Relaxed surfaces of SrHfO3 (Pm-3m)

Miller indices refer to the conventional cell with roughly a = 4.1 Å. A slab's termination, or an adsorbate's site, needn't be the most stable one. Unless it was free, the lattice is the bulk crystal's, which may come from another functional.

A (100) slab (4 Hf, 12 O and 4 Sr atoms), relaxed in r2SCAN with the first 10 atoms held:
20
Lattice="4.1181 0 0 0 4.1181 0 0 0 29.8134" pbc="T T F"
Hf 0 0 11.818
O 2.059 0 11.818
O 0 2.059 11.818
O 0 0 13.877
Sr 2.059 2.059 13.877
Hf 0 0 15.936
O 2.059 0 15.936
O 0 2.059 15.936
O 0 0 17.995
Sr 2.059 2.059 17.995
Hf 0 0 7.802
O 2.059 0 7.787
O 0 2.059 7.787
Sr 2.059 2.059 9.616
O 0 0 9.74
Hf 0 0 20.104
O 2.059 0 20.061
O 0 2.059 20.061
Sr 2.059 2.059 21.86
O 0 0 22.13

A (110) slab (10 Hf, 30 O and 10 Sr atoms), relaxed in r2SCAN with the first 26 atoms held:
50
Lattice="5.8239 0 0 0 8.2362 0 0 0 29.9597" pbc="T T F"
Hf 2.912 0 12.068
Sr 0 2.059 12.068
O 2.912 2.059 12.068
Hf 2.912 4.118 12.068
Sr 0 6.177 12.068
O 2.912 6.177 12.068
O 1.456 0 13.524
O 4.368 0 13.524
O 1.456 4.118 13.524
O 4.368 4.118 13.524
Hf 0 0 14.98
O 0 2.059 14.98
Sr 2.912 2.059 14.98
Hf 0 4.118 14.98
O 0 6.177 14.98
Sr 2.912 6.177 14.98
O 1.456 0 16.436
O 4.368 0 16.436
O 1.456 4.118 16.436
O 4.368 4.118 16.436
Hf 2.912 0 17.892
Sr 0 2.059 17.892
O 2.912 2.059 17.892
Hf 2.912 4.118 17.892
Sr 0 6.177 17.892
O 2.912 6.177 17.892
O 1.878 0 8.228
O 3.946 4.118 8.228
Hf 0.229 0 9.223
O 0 2.059 9.162
Sr 2.912 2.059 9.163
Hf 5.595 4.118 9.223
O 0 6.177 9.162
Sr 2.912 6.177 9.163
O 4.119 0 10.363
O 1.705 4.118 10.363
O 1.136 0 10.934
O 4.688 4.118 10.934
O 1.136 0 19.026
O 4.688 4.118 19.026
O 4.119 0 19.597
O 1.705 4.118 19.597
Hf 0.229 0 20.737
Hf 5.595 4.118 20.737
O 0 2.059 20.798
Sr 2.912 2.059 20.797
O 0 6.177 20.798
Sr 2.912 6.177 20.797
O 1.878 0 21.732
O 3.946 4.118 21.732

A (210) slab (6 Hf, 18 O and 6 Sr atoms), relaxed in r2SCAN with the first 10 atoms held:
30
Lattice="4.1181 0 0 0 9.2084 0 0 0 25.5292" pbc="T T F"
O 0 0 11.383
Sr 2.059 4.604 11.383
O 0 2.763 12.304
Hf 0 7.367 12.304
O 2.059 7.367 12.304
Sr 2.059 0.921 13.225
O 0 5.525 13.225
Hf 0 3.683 14.146
O 2.059 3.683 14.146
O 0 8.288 14.146
O 0 7.447 7.963
Sr 2.059 2.805 8.166
O 2.059 5.299 8.383
O 0 1.125 8.516
Hf 0 5.669 8.71
Sr 2.059 8.521 8.785
O 0 3.654 9.352
Hf 0 1.776 10.458
O 2.059 1.967 10.453
O 0 6.174 10.571
O 0 1.762 14.863
Sr 2.059 6.789 14.891
O 2.059 9.207 15.856
Hf 0 0.104 16.101
O 0 4.371 16.192
O 0 7.196 16.735
Sr 2.059 2.575 16.847
O 0 1.405 17.55
Hf 0 5.56 17.676
O 2.059 5.261 18.099

A (310) slab (8 Hf, 24 O and 8 Sr atoms), relaxed in r2SCAN with the first 17 atoms held:
40
Lattice="4.1181 0 0 0 13.0226 0 0 0 27.1203" pbc="T T F"
O 0 5.86 11.607
O 0 12.371 11.607
Sr 2.059 3.907 12.258
Hf 0 10.418 12.258
O 2.059 10.418 12.258
O 0 1.953 12.909
O 0 8.465 12.909
Sr 2.059 0 13.56
Hf 0 6.511 13.56
O 2.059 6.511 13.56
O 0 4.558 14.211
O 0 11.069 14.211
Hf 0 2.605 14.862
O 2.059 2.605 14.862
Sr 2.059 9.116 14.862
O 0 0.651 15.514
O 0 7.162 15.514
O 2.059 9.161 8.405
O 0 11.232 8.352
Hf 0 9.268 8.471
O 0 7.164 9.086
Sr 2.059 11.609 9.608
O 2.059 5.164 9.79
Hf 0 5.284 9.751
O 0 9.534 10.409
O 0 3.275 10.492
O 2.059 1.113 10.788
Sr 2.059 7.813 10.768
Hf 0 1.37 11.031
Sr 2.059 5.296 15.936
Hf 0 11.737 16.205
O 2.059 11.747 16.189
O 0 9.668 16.513
O 0 3.138 16.821
Sr 2.059 1.357 17.177
O 2.059 7.483 17.508
Hf 0 8.026 17.558
O 0 12.281 18.154
Sr 2.059 10.621 18.754
O 0 9.153 19.125
